Relaxed surfaces of TiThO4 (I41/a)

Miller indices refer to the conventional cell with roughly a = 5.2 Å, c = 11.7 Å. A slab's termination, or an adsorbate's site, needn't be the most stable one. Unless it was free, the lattice is the bulk crystal's, which may come from another functional.

A (001) slab (16 O, 4 Th and 4 Ti atoms), relaxed in r2SCAN:
24
Lattice="5.2418 0 0 0 5.2418 0 0 0 26.0884" pbc="T T F"
O 1.413 0.331 7.903
O 3.829 2.29 7.903
Ti 2.621 1.31 8.804
Th 0 3.931 8.784
O 1.672 2.684 9.693
O 3.57 5.179 9.693
O 4.37 2.66 10.677
O 0.871 5.202 10.677
Ti 0 1.31 11.591
Th 2.621 3.931 11.612
O 3.905 0.487 12.543
O 1.336 2.134 12.543
O 3.905 3.108 13.545
O 1.336 4.755 13.545
Th 2.621 1.31 14.476
Ti 0 3.931 14.497
O 4.37 0.04 15.411
O 0.871 2.581 15.411
O 1.672 0.063 16.395
O 3.57 2.558 16.395
Th 0 1.31 17.304
Ti 2.621 3.931 17.284
O 1.413 2.952 18.186
O 3.829 4.911 18.186

A (112) slab (32 O, 8 Th and 8 Ti atoms), relaxed in r2SCAN:
48
Lattice="6.8139 0 0 0 7.413 0 0 0 27.5614" pbc="T T F"
O 4.866 7.065 7.965
O 2.766 4.195 8.357
O 5.181 2.828 8.455
O 2.197 1.213 8.692
O 0.556 5.928 8.85
Th 6.413 0.758 9.045
Ti 3.317 2.71 9.087
Ti 6.313 4.378 9.116
Th 3.092 6.426 9.065
O 0.397 3.103 9.982
O 4.977 5.102 10.061
O 4.494 0.668 10.382
O 3.137 3.077 10.927
O 0.494 0.478 11.249
O 2.7 6.074 11.392
O 0.131 4.92 12.091
Ti 4.461 0.95 12.202
Th 1.12 2.735 12.181
Ti 1.105 6.45 12.23
Th 4.487 4.599 12.283
O 5.522 2.426 12.459
O 2.827 1.247 12.996
O 5.077 6.813 12.987
O 2.518 4.24 13.533
O 1.029 6.88 14.028
O 0.72 2.459 14.565
O 5.284 4.306 14.574
O 4.839 1.28 15.102
Ti 2.442 4.67 15.331
Th 5.874 6.52 15.279
Th 2.427 0.971 15.38
Ti 5.9 2.757 15.36
O 3.416 6.2 15.47
O 0.847 5.045 16.169
O 3.053 3.229 16.312
O 0.41 0.629 16.634
O 5.867 3.039 17.179
O 5.383 6.018 17.501
O 3.15 0.604 17.58
Ti 4.048 6.742 18.446
Ti 0.23 0.996 18.474
Th 3.948 2.949 18.517
Th 0.454 4.694 18.496
O 2.991 5.192 18.711
O 1.349 2.493 18.87
O 5.18 0.879 19.106
O 0.781 6.925 19.204
O 5.495 4.054 19.596

A (103) slab (32 O, 8 Th and 8 Ti atoms), relaxed in r2SCAN:
48
Lattice="5.2418 0 0 -2.6209 9.7218 0 0 0 27.7293" pbc="T T F"
O 3.336 2.214 7.944
O -0.241 9.032 7.867
O -0.664 6.139 8.327
Ti 3.363 0.563 8.603
Th 3.908 4.196 8.909
O 0.603 2.896 8.97
Th -1.363 7.874 9.466
O 2.171 9.541 9.548
O 2.413 6.023 9.836
O 2.304 0.62 10.211
Ti 1.276 2.245 10.425
O 2.646 3.428 10.761
O -0.101 4.724 10.924
O 0.391 7.577 11.085
Ti 1.25 5.94 11.205
O -0.111 1.963 11.62
O -2.168 8.113 11.904
Th 1.328 9.66 11.929
Th 3.906 3.757 12.739
O 2.172 5.428 12.741
O 2.583 1.723 12.959
Ti -1.312 7.565 13.448
O -0.464 5.931 13.498
O 0.049 8.77 13.749
O -0.049 0.441 13.98
O 0.464 3.28 14.231
Ti 1.312 1.646 14.281
O 2.658 7.489 14.77
O 3.07 3.784 14.988
Th 1.336 5.454 14.991
O 2.168 1.098 15.825
Th 1.293 9.273 15.8
O 0.111 7.248 16.11
Ti 3.991 3.271 16.524
O -0.391 1.635 16.644
O 0.101 4.487 16.805
O 2.596 5.783 16.968
Ti -1.276 6.966 17.304
O -2.304 8.591 17.518
O 2.829 3.188 17.893
O 0.45 9.392 18.182
Th 1.363 1.338 18.263
Th 1.334 5.016 18.82
O -0.603 6.315 18.76
Ti 1.879 8.649 19.126
O 0.664 3.073 19.403
O 1.906 6.997 19.786
O 0.241 0.179 19.862

A (110) slab (24 O, 6 Th and 6 Ti atoms), relaxed in r2SCAN:
36
Lattice="6.8139 0 0 -2.7815 6.2203 0 0 0 25.6012" pbc="T T F"
O -1.584 3.939 7.617
O 3.538 6.203 8.056
Th 1.619 0.014 8.244
O 3.728 1.167 8.304
O 1.208 2.297 8.529
Ti 4.254 2.905 8.622
O 0.388 4.888 9.528
O 3.221 3.883 9.787
Ti 0.453 3.087 9.871
Th 2.389 6.127 9.881
O 5.452 2.391 10.037
O 0.779 0.23 10.407
O 3.386 0.768 11.516
O 1.302 2.907 11.527
Ti -1.015 6.214 11.934
Th 3.699 3.107 11.965
O -1.144 4.38 12.242
O 2.906 5.379 12.194
O 1.126 0.841 13.407
O 5.177 1.841 13.359
Th 0.334 3.114 13.636
Ti 5.047 0.006 13.667
O 2.73 3.313 14.074
O 0.646 5.452 14.085
O 3.254 5.991 15.194
O -1.42 3.829 15.565
Th 1.644 0.094 15.72
Ti 3.579 3.133 15.73
O 0.812 2.337 15.814
O 3.644 1.332 16.073
Ti -0.222 3.316 16.979
O 2.825 3.924 17.072
O 0.304 5.053 17.298
Th 2.414 6.207 17.357
O 0.495 0.017 17.545
O 5.617 2.282 17.984
